Relaxed point defects in CdZn2Te3 (Cc)

Each is one defect in a periodic cell, named by the atoms that it adds and removes. Nearby atoms may have rearranged, and its site needn't be the most stable one. Unless it was free, the lattice is the bulk crystal's, which may come from another functional.

One Zn vacancy (Cd10Te30Zn19), relaxed in r2SCAN+rVV10:
59
Lattice="-10.1162 0 7.164 -8.9187 -6.6148 -7.1831 -10.1162 -13.2297 7.164" pbc="T T T"
Zn -13.961 -9.871 -3.595
Cd -10.109 -7.659 -3.646
Te -14.049 -5.525 -0.975
Te -17.713 -16.406 -0.932
Te -13.896 -9.793 -0.938
Te -6.464 -5.516 -0.941
Te -17.735 -7.82 -0.791
Te -10.126 -7.814 -0.822
Cd -11.365 -5.367 -0.064
Cd -15.214 -12.118 -0.029
Zn -19.031 -9.977 0.005
Zn -11.41 -9.968 -0.01
Zn -15.224 -7.692 -0.01
Zn -7.625 -7.7 -0.013
Zn -7.705 -3.35 0.009
Cd -19.039 -18.694 0.104
Zn -19.036 -14.324 0.082
Te -11.35 -10.047 2.645
Te -15.336 -7.688 2.634
Te -7.695 -7.704 2.642
Te -22.594 -16.698 2.66
Te -15.157 -16.671 2.656
Te -19.219 -14.448 2.679
Te -18.968 -10.054 2.651
Te -7.527 -3.432 2.67
Te -3.885 -1.072 2.652
Te -22.789 -12.034 2.784
Te -15.18 -12.022 2.778
Te -11.358 -5.391 2.761
Te -19.063 -18.439 2.864
Cd -16.578 -14.374 3.535
Zn -20.264 -12.205 3.55
Zn -12.676 -12.136 3.596
Zn -16.489 -9.875 3.577
Zn -8.87 -9.869 3.6
Cd -12.681 -7.738 3.577
Zn -16.579 -5.516 3.552
Zn -8.86 -5.524 3.59
Zn -12.677 -3.262 3.593
Te -20.167 -16.381 6.062
Te -20.391 -12.16 6.208
Te -12.754 -12.135 6.236
Te -16.408 -9.793 6.225
Te -8.957 -5.54 6.239
Te -12.59 -3.189 6.244
Te -24.01 -14.469 6.338
Te -16.416 -14.471 6.356
Te -12.613 -7.859 6.374
Cd -17.733 -12.11 7.13
Zn -25.346 -16.593 7.167
Zn -21.484 -14.417 7.151
Zn -13.918 -14.318 7.169
Cd -13.928 -5.502 7.161
Zn -13.961 -9.984 7.258
Te -21.636 -14.317 9.801
Te -17.681 -12.006 9.942
Cd -18.988 -14.363 10.75
Zn -15.154 -12.049 10.698
Cd -15.125 -7.872 10.69
